Relaxed surfaces of LiBa3Sn3 (C2/m)

Miller indices refer to the conventional cell with roughly a = 12.3 Å, b = 5.2 Å, c = 16.8 Å, beta = 110.7°. A slab's termination, or an adsorbate's site, needn't be the most stable one. Unless it was free, the lattice is the bulk crystal's, which may come from another functional.

A (20-1) slab (12 Ba, 4 Li and 12 Sn atoms), relaxed in r2SCAN+rVV10:
28
Lattice="5.2237 0 0 2.6119 15.6872 0 0 0 25.6275" pbc="T T F"
Ba 5.224 14.386 7.934
Ba 5.224 9.594 8.035
Ba 2.612 3.695 8.08
Sn 2.612 7.232 8.543
Sn 5.224 1.171 8.718
Sn 2.612 12.016 8.925
Li 5.224 6.173 9.31
Li 2.612 9.405 10.356
Sn 2.612 14.507 10.5
Sn 5.224 3.465 10.551
Ba 2.612 1.145 11.414
Ba 5.224 12.183 11.405
Sn 5.224 8.471 11.545
Ba 2.612 5.786 11.707
Ba 2.612 9.861 13.92
Sn 5.224 7.177 14.083
Ba 5.224 3.464 14.222
Ba 2.612 14.503 14.214
Sn 2.612 1.14 15.127
Sn 5.224 12.183 15.076
Li 2.612 6.242 15.272
Li 5.224 9.474 16.317
Sn 2.612 3.631 16.702
Sn 5.224 14.476 16.909
Sn 2.612 8.416 17.084
Ba 2.612 11.953 17.547
Ba 5.224 6.053 17.593
Ba 5.224 1.261 17.693

A (001) slab (6 Ba, 2 Li and 6 Sn atoms), relaxed in r2SCAN+rVV10 with the first 4 atoms held:
14
Lattice="5.2237 0 0 2.6119 6.1637 0 0 0 29.0615" pbc="T T F"
Sn 2.612 0.888 13.935
Ba 2.612 4.542 13.993
Ba 5.224 1.789 16.304
Sn 5.224 5.387 16.37
Ba 5.224 4.253 8.013
Li 5.224 0.563 8.657
Sn 2.612 1.808 8.872
Sn 2.612 4.353 10.388
Li 5.224 5.684 11.193
Ba 5.224 1.913 11.6
Sn 2.612 0.949 18.758
Ba 2.612 4.513 18.773
Sn 5.224 5.427 21.078
Ba 5.224 1.742 21.325

A (11-4) slab (36 Ba, 12 Li and 36 Sn atoms), relaxed in r2SCAN+rVV10:
84
Lattice="6.6942 0 0 -0.3458 23.039 0 0 0 34.5294" pbc="T T F"
Li 0.683 4.546 8.342
Ba 2.709 1.004 8.44
Sn 2.588 20.589 8.537
Ba 4.398 17.473 8.825
Ba 6.098 10.424 8.911
Sn 2.909 8.995 9.154
Ba 5.908 21.628 9.175
Sn 6.068 2.273 9.298
Ba 4.18 5.682 9.27
Ba 1.515 14.858 9.251
Sn 0.804 7.175 9.411
Sn 5.003 13.782 9.437
Sn 0.957 18.49 9.601
Li 3.028 11.636 10.349
Li 5.173 8.08 11.362
Sn 0.914 1.062 11.565
Sn 0.296 12.663 11.585
Sn 2.351 17.259 11.841
Ba 0.613 4.68 11.902
Ba 2.304 20.893 12.035
Ba 4.208 2.171 12.501
Ba 1.847 9.133 12.569
Sn 5.122 10.682 12.585
Ba 3.821 14.137 12.639
Sn 3.925 5.819 12.788
Ba 5.747 18.387 12.762
Sn 5.616 22.004 12.823
Li 0.571 15.208 13.038
Li 3.475 11.403 14.908
Sn 5.489 4.597 14.983
Sn 0.4 20.808 15.11
Ba 5.202 8.191 15.2
Ba 0.551 1.397 15.254
Sn 5.603 15.903 15.407
Ba 0.131 12.537 15.617
Ba 2.173 17.536 15.561
Ba 2.1 5.674 15.928
Ba 3.759 21.902 15.936
Sn 3.429 14.128 16.099
Sn 3.854 2.47 16.164
Sn 1.87 9.304 16.167
Li 5.681 18.578 16.653
Li 1.248 15.028 17.877
Sn 5.404 1.264 18.363
Sn 3.42 8.098 18.366
Sn 3.499 19.479 18.43
Ba 5.174 4.894 18.602
Ba 3.169 11.704 18.593
Ba 0.104 21.07 18.913
Ba 4.756 16.071 18.969
Sn 1.325 17.704 19.122
Ba 2.072 2.377 19.33
Ba 0.029 9.171 19.276
Sn -0.166 12.799 19.42
Sn 1.786 5.971 19.546
Li 3.453 22.204 19.621
Li 6.357 18.399 21.491
Sn 3.349 4.748 21.742
Sn 1.313 11.603 21.706
Ba 1.182 15.22 21.768
Ba 3.107 19.47 21.891
Sn 1.807 22.925 21.945
Ba 5.427 1.435 21.961
Ba 3.066 8.397 22.029
Ba 4.625 12.714 22.494
Ba -0.033 5.888 22.627
Sn 4.578 16.348 22.689
Sn -0.062 20.943 22.945
Sn 6.361 9.506 22.965
Li 2.102 2.488 23.167
Li 3.9 21.971 24.18
Sn 5.972 15.116 24.929
Sn 6.47 3.393 25.118
Sn 1.926 19.825 25.093
Sn 1.207 8.295 25.231
Ba 3.094 4.886 25.259
Ba 5.414 18.748 25.278
Sn 4.365 1.573 25.376
Ba 1.02 11.979 25.355
Ba 1.177 0.144 25.619
Ba 2.531 16.133 25.704
Sn 4.341 13.018 25.992
Ba 4.565 9.564 26.089
Li 6.591 6.022 26.188

A (110) slab (18 Ba, 6 Li and 18 Sn atoms), relaxed in r2SCAN+rVV10:
42
Lattice="6.6942 0 0 1.1124 15.8642 0 0 0 29.5964" pbc="T T F"
Ba 1.59 14.101 8.203
Ba 4.175 6.114 8.322
Ba 0.697 3.037 8.865
Li 0.807 9.201 8.876
Sn 4.955 14.039 9.447
Sn 0.769 6.426 9.52
Sn 6.643 11.699 9.921
Sn 4.023 2.993 10.158
Sn 5.473 0.418 10.406
Sn 2.872 7.881 10.876
Ba 3.26 11.356 11.133
Li 5.346 5.37 11.347
Ba 2.129 0.251 11.895
Ba 6.193 8.704 12.108
Ba 2.073 4.97 12.705
Ba 6.329 13.517 12.908
Ba 5.237 2.304 13.58
Li 3.029 8.329 13.682
Sn 5.388 5.855 14.216
Sn 2.929 13.32 14.276
Sn 4.462 10.847 14.584
Sn 1.887 2.149 15.013
Sn 4.532 15.54 15.32
Sn 0.96 7.14 15.38
Li 3.319 4.667 15.915
Ba 1.111 10.692 16.017
Ba 1.132 15.343 16.689
Ba 4.276 8.026 16.892
Ba 6.85 4.292 17.489
Ba 4.219 12.745 17.701
Li 1.002 7.626 18.25
Ba 3.089 1.64 18.463
Sn 3.476 5.115 18.721
Sn 7.57 12.578 19.19
Sn 2.326 10.003 19.439
Sn 6.4 1.297 19.675
Sn 5.579 6.57 20.076
Sn 2.506 14.821 20.149
Li 5.541 3.795 20.72
Ba 5.651 9.959 20.731
Ba 2.173 6.882 21.275
Ba 5.87 14.759 21.394

A (113) slab (24 Ba, 8 Li and 24 Sn atoms), relaxed in r2SCAN+rVV10:
56
Lattice="6.6942 0 0 0.5324 22.9811 0 0 0 27.3608" pbc="T T F"
Ba 3.683 12.875 8.148
Sn 0.761 2.646 8.219
Sn 2.001 9.707 8.174
Sn 3.916 16.516 8.326
Ba 1.885 5.984 8.388
Ba 5.742 19.512 8.477
Li 5.189 1.071 8.887
Ba 5.335 8.853 8.928
Li 5.32 4.417 9.138
Ba 0.58 15.536 9.089
Sn 0.374 11.882 9.219
Sn 2.412 18.682 9.483
Ba 2.439 22.38 9.541
Sn 3.069 2.834 9.834
Sn 5.843 21.996 11.104
Sn 6.472 6.236 11.192
Sn 1.984 13.01 11.408
Ba 6.403 2.483 11.711
Ba 1.673 9.382 11.662
Ba 3.746 16.156 11.809
Li 3.679 20.186 11.932
Li 3.215 1.152 12.241
Ba 3.173 5.242 12.361
Ba 5.293 12.011 12.428
Sn 4.972 8.39 12.549
Sn 0.44 15.145 12.721
Ba 0.469 18.825 12.669
Sn 1.474 22.257 12.916
Sn 3.901 18.567 14.444
Sn 4.403 2.698 14.64
Ba 4.906 22 14.692
Sn 6.565 9.453 14.811
Ba 6.244 5.832 14.933
Ba 1.67 12.601 14.999
Li 1.628 16.691 15.12
Li 1.696 20.638 15.429
Ba 1.097 1.687 15.552
Ba 5.134 15.36 15.65
Ba 3.17 8.461 15.698
Sn 2.859 4.833 15.953
Sn 5.065 11.607 16.169
Sn 6.227 18.828 16.257
Sn 1.774 15.009 17.526
Ba 2.936 18.445 17.82
Sn 2.964 22.142 17.878
Sn 4.469 5.961 18.142
Li 6.217 13.426 18.223
Ba 4.263 2.307 18.272
Ba 6.202 8.99 18.433
Li 6.348 16.772 18.474
Ba 6.328 21.312 18.884
Sn 0.927 1.327 19.035
Ba 2.958 11.859 18.973
Sn 4.082 15.197 19.142
Ba 1.159 4.968 19.213
Sn 2.842 8.136 19.187

A (111) slab (18 Ba, 6 Li and 18 Sn atoms), relaxed in r2SCAN+rVV10:
42
Lattice="6.6942 0 0 3.1505 17.2499 0 0 0 29.4946" pbc="T T F"
Ba 0.666 1.842 8.109
Ba 4.165 5.032 8.407
Sn 8.653 16.327 9.173
Sn 4.012 1.52 9.381
Sn 7.447 4.992 9.623
Li 7.482 7.858 9.79
Ba 5.292 15.708 10.251
Ba 8.362 12.885 10.354
Li 5.311 3.561 11.14
Sn 2.845 6.027 11.34
Sn 6.682 10.007 11.51
Sn 5.004 12.365 11.661
Ba 2.03 2.721 12.304
Ba 3.261 9.323 12.54
Ba 8.43 17.173 12.598
Ba 6.185 6.521 12.75
Sn 6.589 14.171 13.342
Sn 5.086 16.64 13.786
Sn 5.371 3.197 14.017
Li 3.049 5.658 14.164
Ba 3.195 13.59 14.593
Ba 6.304 10.907 14.902
Li 3.3 1.589 15.33
Sn 0.977 4.05 15.477
Sn 4.413 7.857 15.709
Sn 2.91 10.326 16.153
Ba 0.164 0.726 16.744
Ba 7.763 7.324 16.896
Ba 6.238 15.174 16.955
Ba 4.319 4.526 17.191
Sn 4.495 12.132 17.833
Sn 2.817 14.49 17.984
Sn 3.503 1.22 18.155
Li 1.038 3.686 18.355
Ba 7.831 11.612 19.14
Ba 4.207 8.789 19.244
Li 8.711 16.639 19.705
Sn 5.595 2.255 19.872
Sn 2.337 5.727 20.113
Sn 7.54 8.17 20.321
Ba 2.183 2.215 21.087
Ba 5.682 5.405 21.386

A (31-2) slab (24 Ba, 8 Li and 24 Sn atoms), relaxed in r2SCAN+rVV10:
56
Lattice="9.9693 0 0 -1.9902 15.7782 0 0 0 27.4376" pbc="T T F"
Ba 3.022 3.603 8.083
Sn -0.399 3.682 8.231
Sn 7.397 14.526 8.346
Sn 3.452 6.994 8.388
Ba 6.896 6.035 8.651
Ba 0.892 14.515 8.696
Li 0.651 6.194 8.947
Ba 7.038 1.319 8.965
Sn 0.625 1.238 9.376
Li 7.606 9.535 9.465
Ba 5.075 12.258 9.477
Ba 1.269 9.742 9.632
Sn -1.4 12.28 9.928
Sn 4.829 8.793 9.998
Sn 5.295 3.852 10.955
Sn -0.905 7.455 11.14
Sn 3.283 14.854 11.352
Ba 8.929 3.871 11.635
Ba 2.704 6.34 11.866
Li 6.226 6.733 11.919
Ba 6.983 14.899 11.982
Ba 2.742 1.626 12.278
Li 3.548 9.796 12.365
Sn 6.373 1.545 12.533
Ba 7.024 10.122 12.632
Ba 0.759 12.666 12.845
Sn 4.349 12.635 12.973
Sn 0.679 9.056 13.08
Sn 4.953 7.763 14.358
Sn 1.283 4.184 14.464
Ba 4.872 4.153 14.592
Ba 8.577 6.697 14.805
Sn -0.741 15.274 14.904
Li 2.083 7.022 15.073
Ba 2.89 15.192 15.159
Ba 8.618 1.92 15.455
Li -0.594 10.085 15.518
Ba 2.928 10.479 15.571
Ba 6.671 12.947 15.803
Sn 2.349 1.964 16.086
Sn 6.537 9.363 16.298
Sn 0.337 12.966 16.483
Sn 0.803 8.025 17.44
Sn 7.031 4.539 17.51
Ba 4.363 7.077 17.806
Ba 0.556 4.56 17.961
Li 7.995 7.284 17.973
Sn 5.007 15.581 18.061
Li 4.98 10.624 18.491
Ba -1.407 15.499 18.472
Ba 4.74 2.304 18.741
Ba -1.264 10.784 18.786
Sn 2.179 9.824 19.05
Sn 8.204 2.292 19.091
Sn 6.031 13.137 19.207
Ba 2.61 13.216 19.355

A (31-4) slab (24 Ba, 8 Li and 24 Sn atoms), relaxed in r2SCAN+rVV10:
56
Lattice="9.9693 0 0 -0.2322 17.6795 0 0 0 26.3866" pbc="T T F"
Ba 9.013 10.197 7.893
Sn 2.435 10.345 8.443
Ba 4.861 15.947 8.536
Sn 7.551 4.92 8.732
Ba 5.248 7.915 8.83
Sn 7.36 13.36 8.771
Li 1.695 7.608 8.87
Ba 0.992 13.541 9.122
Sn 8.319 16.005 9.104
Ba 1.058 4.007 9.388
Li 4.752 4.205 9.501
Sn 3.752 1.478 9.625
Sn 8.931 7.113 9.641
Ba 7.306 1.536 9.701
Ba 4.828 11.719 10.621
Sn 8.454 11.784 11.016
Sn 3.222 6.223 11.122
Li 7.611 8.929 11.395
Ba 0.785 17.446 11.365
Ba 1.132 9.324 11.587
Sn 3.304 14.831 11.628
Sn 4.495 17.501 11.806
Li 0.413 5.858 12.202
Ba 6.949 14.906 12.189
Ba 6.857 5.477 12.27
Sn 4.784 8.436 12.324
Sn 9.502 2.951 12.429
Ba 3.14 2.983 12.835
Ba 0.733 13.207 13.552
Sn 4.341 13.239 13.958
Sn 9.059 7.754 14.063
Ba 6.986 10.713 14.117
Ba 6.894 1.284 14.198
Li 3.461 10.332 14.185
Sn 9.115 16.368 14.581
Sn 0.57 1.359 14.758
Ba 2.742 6.866 14.799
Li 6.232 7.261 14.992
Ba 2.856 16.424 15.022
Sn 0.652 9.967 15.264
Sn 5.389 4.406 15.371
Ba 9.015 4.471 15.766
Sn 4.912 9.077 16.746
Ba 6.537 14.654 16.686
Sn 0.122 14.712 16.761
Li 9.091 11.985 16.886
Ba 2.815 12.183 16.999
Sn 5.524 0.184 17.282
Ba 2.882 2.649 17.265
Li 2.179 8.582 17.517
Sn 6.483 2.83 17.615
Ba 8.595 8.275 17.557
Sn 6.292 11.27 17.655
Ba 8.982 0.243 17.85
Sn 1.438 5.845 17.944
Ba 4.829 5.993 18.494

A (51-3) slab (30 Ba, 10 Li and 30 Sn atoms), relaxed in r2SCAN+rVV10:
70
Lattice="14.4408 0 0 -2.3187 15.7332 0 0 0 26.6641" pbc="T T F"
Ba 11.247 5.813 8.045
Sn -0.399 3.667 8.142
Sn 11.601 14.489 8.185
Ba 11.362 1.236 8.304
Ba 9.125 12.022 8.745
Ba 2.972 3.724 8.899
Li 0.399 6.256 9.041
Li 11.918 9.733 8.956
Sn 3.242 7.113 9.288
Sn 9.538 8.486 9.326
Ba 0.547 14.624 9.33
Sn 0.379 1.239 9.466
Sn 12.566 12.321 9.911
Ba 0.872 9.744 10.032
Sn 9.342 3.737 10.116
Ba 6.665 6.253 10.097
Sn 7.025 14.658 10.28
Ba 6.704 1.387 10.608
Sn 12.62 7.469 10.794
Ba 4.443 12.315 11.037
Li 7.337 9.534 11.163
Li 9.883 6.495 11.282
Sn 4.264 8.783 11.326
Ba 12.733 3.778 11.351
Sn 10.09 1.383 11.734
Ba 10.479 14.75 11.652
Sn 7.763 12.425 12.058
Sn 4.619 3.867 12.228
Ba 10.508 10.093 12.29
Ba 1.84 6.263 12.492
Sn 2.316 14.829 12.598
Ba 1.893 1.546 12.794
Sn -0.573 8.887 13.117
Ba -0.373 12.506 13.199
Li 5.3 6.676 13.317
Li 2.367 9.741 13.347
Ba 8.04 3.911 13.465
Sn 8.24 7.53 13.547
Ba 5.774 14.872 13.87
Sn 5.351 1.588 14.066
Ba 5.827 10.154 14.172
Ba 11.6 6.324 14.374
Sn 3.048 12.55 14.436
Sn -0.096 3.992 14.606
Sn 12.018 15.034 14.93
Ba 11.628 1.667 15.012
Sn 3.403 7.634 15.338
Ba 9.375 12.64 15.313
Li 12.224 9.922 15.382
Li 0.329 6.884 15.501
Ba 3.224 4.102 15.627
Sn 9.488 8.948 15.871
Ba 0.963 15.031 16.056
Sn 0.642 1.759 16.384
Sn -1.675 12.68 16.548
Ba 6.795 6.673 16.633
Ba 1.001 10.164 16.567
Sn 9.541 4.097 16.753
Sn 7.288 15.178 17.198
Ba 7.12 1.793 17.334
Sn 12.57 7.931 17.338
Sn 4.425 9.304 17.376
Li 7.268 10.161 17.623
Li 10.19 6.684 17.708
Ba 4.695 12.693 17.765
Ba 12.982 4.395 17.919
Ba 10.745 15.181 18.36
Sn 10.507 1.928 18.479
Sn 8.066 12.75 18.522
Ba 10.861 10.604 18.619

A (51-3) slab (48 Ba, 16 Li and 48 Sn atoms), relaxed in r2SCAN+rVV10:
112
Lattice="14.4408 0 0 -2.3187 15.7332 0 0 0 33.3332" pbc="T T F"
Sn -0.411 3.705 8.186
Ba 11.296 5.911 8.233
Sn 11.582 14.475 8.177
Ba 11.378 1.265 8.31
Ba 9.118 11.998 8.795
Ba 2.967 3.729 8.872
Li 0.423 6.251 9.18
Li 11.877 9.618 9.196
Sn 3.239 7.125 9.337
Ba 0.539 14.602 9.276
Sn 0.394 1.239 9.442
Sn 9.361 8.471 9.57
Sn 12.57 12.293 9.882
Sn 9.392 3.741 10.14
Ba 6.668 6.232 10.136
Ba 0.867 9.762 10.173
Sn 7.068 14.661 10.295
Ba 6.756 1.402 10.519
Ba 4.501 12.304 10.963
Sn 12.765 7.417 11.057
Li 7.24 9.622 11.161
Sn 4.296 8.822 11.286
Ba 12.777 3.76 11.444
Li 10.003 6.398 11.405
Ba 10.498 14.748 11.649
Sn 10.121 1.387 11.746
Sn 7.786 12.437 12.107
Sn 4.65 3.875 12.156
Ba 10.606 10.182 12.34
Sn 2.316 14.817 12.453
Ba 1.931 6.292 12.612
Ba 1.912 1.568 12.761
Ba -0.38 12.52 13.196
Sn -0.475 8.884 13.32
Li 5.344 6.726 13.386
Sn 8.246 7.451 13.393
Li 2.487 9.758 13.356
Ba 8.063 3.886 13.479
Ba 5.764 14.902 13.803
Sn 5.373 1.558 13.898
Sn 3.047 12.559 14.249
Ba 5.84 10.134 14.338
Sn -0.01 4.041 14.627
Ba 11.637 6.506 14.682
Sn 12.049 15.016 14.855
Ba 11.639 1.709 15.064
Ba 9.305 12.698 15.419
Sn 3.465 7.682 15.536
Sn 9.209 9.093 15.544
Li 0.53 6.864 15.643
Li 12.177 9.836 15.573
Ba 3.437 4.062 15.68
Ba 1.078 15.062 16.018
Sn 0.687 1.731 16.283
Ba 1.076 10.252 16.423
Sn -1.691 12.697 16.555
Sn 9.627 4.233 16.778
Ba 6.859 6.678 16.91
Sn 7.249 15.199 17.051
Ba 6.857 1.868 17.316
Li 7.406 10.066 17.69
Ba 4.499 12.868 17.653
Li 10.2 7.094 17.761
Sn 13.168 7.837 17.789
Sn 4.471 9.248 17.797
Ba 13.071 4.232 17.914
Ba 10.738 15.221 18.27
Sn 10.328 1.914 18.478
Ba 10.739 10.424 18.651
Sn 7.945 12.889 18.706
Ba 2.096 6.796 18.995
Sn 4.889 4.371 19.084
Sn 2.563 15.372 19.435
Ba 2.172 2.029 19.53
Sn -0.31 9.479 19.941
Li 2.592 10.204 19.948
Ba -0.127 13.044 19.854
Li 5.449 7.172 19.977
Sn 8.41 8.046 20.013
Ba 8.316 4.41 20.137
Ba 6.024 15.362 20.572
Ba 6.004 10.638 20.721
Sn 5.62 2.113 20.88
Ba 11.771 6.748 20.993
Sn 0.15 4.493 21.226
Sn 3.286 13.055 21.177
Sn -2.185 15.543 21.587
Ba 11.878 2.182 21.684
Li 12.374 10.532 21.928
Ba 9.599 13.17 21.889
Sn 3.639 8.108 22.047
Li 0.696 7.308 22.172
Sn 9.611 9.513 22.276
Ba 3.435 4.626 22.37
Ba 1.18 15.528 22.814
Sn 0.868 2.269 23.039
Ba 7.069 7.168 23.16
Ba 1.268 10.698 23.197
Sn -1.456 13.189 23.194
Sn 9.806 4.637 23.452
Sn 13.015 8.459 23.763
Sn 7.542 15.691 23.891
Sn 4.697 9.805 23.996
Ba 7.397 2.328 24.057
Li 10.499 7.312 24.137
Li 7.513 10.679 24.154
Ba 13.259 4.932 24.538
Ba 4.969 13.201 24.461
Ba 10.998 15.665 25.023
Ba 11.08 11.019 25.1
Sn 8.347 13.225 25.147
Sn 10.794 2.455 25.156

A (10-1) slab (12 Ba, 4 Li and 12 Sn atoms), relaxed in r2SCAN+rVV10:
28
Lattice="5.2237 0 0 0 16.8917 0 0 0 25.6645" pbc="T T F"
Ba 2.612 16.448 7.792
Sn 0 13.997 7.991
Li 0 11.112 8.297
Ba 0 7.473 8.369
Sn 2.612 9.645 9.098
Sn 0 1.484 9.501
Ba 2.612 3.862 9.783
Ba 2.612 12.992 10.217
Sn 0 15.581 10.357
Sn 2.612 7.243 10.809
Li 0 6.126 11.777
Ba 0 9.677 11.815
Ba 2.612 0.558 12.006
Sn 0 3.09 12.051
Sn 2.612 11.515 13.613
Ba 0 14.047 13.659
Ba 2.612 4.929 13.85
Li 2.612 8.48 13.888
Sn 0 7.362 14.855
Sn 2.612 15.916 15.308
Ba 0 1.613 15.447
Ba 0 10.743 15.881
Sn 2.612 13.122 16.164
Sn 0 4.961 16.566
Ba 2.612 7.132 17.295
Li 2.612 3.494 17.367
Sn 2.612 0.608 17.673
Ba 0 15.049 17.872

A (31-3) slab (24 Ba, 8 Li and 24 Sn atoms), relaxed in r2SCAN+rVV10 with the first 24 atoms held:
56
Lattice="9.9693 0 0 3.8735 16.4416 0 0 0 27.6171" pbc="T T F"
Sn 6.406 2.298 11.592
Sn 4.972 8.695 12.1
Ba 6.619 14.095 12.6
Sn 1.272 5.197 12.696
Li 9.347 11.242 12.703
Ba 8.609 7.774 12.808
Ba 2.886 11.569 12.846
Li 2.148 8.102 12.952
Sn 10.223 14.147 12.958
Ba 4.876 5.248 13.055
Sn 6.523 10.648 13.554
Sn 1.215 0.603 14.063
Ba 8.631 3.208 14.271
Ba 4.854 0.661 14.465
Sn 2.301 3.266 14.673
Sn 10.836 9.663 15.182
Ba 12.483 15.062 15.681
Sn 7.136 6.164 15.778
Li 5.241 12.209 15.784
Ba 4.504 8.741 15.89
Ba 8.749 12.537 15.928
Li 8.012 9.069 16.033
Sn 6.118 15.114 16.04
Ba 10.74 6.216 16.136
Sn 13.049 15.171 7.984
Ba 6.797 1.346 8.112
Ba 6.592 15.365 8.36
Sn 10.244 1.292 8.553
Sn 9.325 7.753 9.288
Ba 10.824 13.106 9.519
Sn 5.466 4.29 9.681
Ba 9.017 4.312 9.797
Sn 4.395 13.152 9.767
Ba 2.782 6.798 9.864
Li 3.454 10.393 9.878
Li 6.486 6.967 10.007
Ba 7.065 10.602 10.013
Sn 10.683 9.78 10.608
Sn 9.161 16.042 10.879
Ba 2.765 2.289 11.072
Ba 12.8 16.147 11.497
Sn 12.393 11.643 16.736
Sn 6.985 1.598 17.283
Ba 4.556 4.217 17.357
Ba 0.61 1.67 17.598
Sn 8.161 4.28 17.784
Sn 6.719 10.506 18.177
Sn 3.135 7.132 18.679
Ba 10.355 9.565 18.75
Li 3.962 9.898 18.841
Li 10.902 13.269 18.763
Ba 4.666 13.495 18.88
Ba 8.471 15.954 18.946
Sn 11.933 15.947 18.961
Ba 6.55 7.134 19.258
Sn 8.116 12.552 19.448

A (310) slab (24 Ba, 8 Li and 24 Sn atoms), relaxed in r2SCAN+rVV10:
56
Lattice="9.9693 0 0 -3.7481 16.3946 0 0 0 27.2432" pbc="T T F"
Ba 6.893 1.112 8.073
Ba 2.903 3.626 8.148
Sn -0.577 3.664 8.189
Li 1.502 9.125 8.417
Sn 0.426 1.112 8.584
Ba 5.258 9.593 8.801
Sn -1.23 8.648 9.047
Sn 3.288 6.828 9.438
Sn 1.672 14.539 9.428
Ba 6.811 5.739 9.468
Li 0.405 6.225 9.465
Ba -0.738 11.983 9.684
Ba 5.207 14.431 9.866
Sn 2.771 11.846 10.063
Sn 5.318 2.712 10.801
Ba 2.79 0.121 11.034
Sn 6.421 0.019 11.48
Ba 8.867 2.564 11.558
Li 7.551 8.631 11.569
Ba 1.238 8.88 11.697
Sn 4.784 7.669 11.8
Ba 2.687 4.756 12.357
Sn -0.904 6.003 12.466
Sn -2.54 13.598 12.579
Li 6.159 5.126 12.812
Ba 4.891 11.038 12.943
Ba 1.121 13.482 12.949
Sn -1.489 10.946 13.147
Sn 1.257 1.694 14.096
Ba 4.846 1.602 14.3
Ba 4.868 15.553 14.294
Li 3.578 7.514 14.431
Sn -1.44 15.437 14.665
Sn 0.672 6.637 14.778
Ba 7.05 7.884 14.886
Sn 4.953 4.971 15.443
Ba 8.499 3.76 15.547
Li 2.186 4.009 15.674
Ba 0.87 10.076 15.685
Sn 3.316 12.621 15.763
Ba 6.947 12.519 16.209
Sn 4.419 9.928 16.442
Sn 6.966 0.794 17.18
Ba 0.782 14.603 17.377
Ba 0.506 0.657 17.559
Sn 6.449 5.812 17.805
Li -0.637 6.415 17.778
Ba 2.926 6.901 17.776
Sn 4.317 14.495 17.815
Sn 0.998 3.992 18.196
Ba 4.479 3.047 18.443
Sn -0.658 11.528 18.659
Li 8.235 3.515 18.826
Sn 0.345 8.976 19.054
Ba 6.834 9.014 19.096
Ba 2.844 11.528 19.17
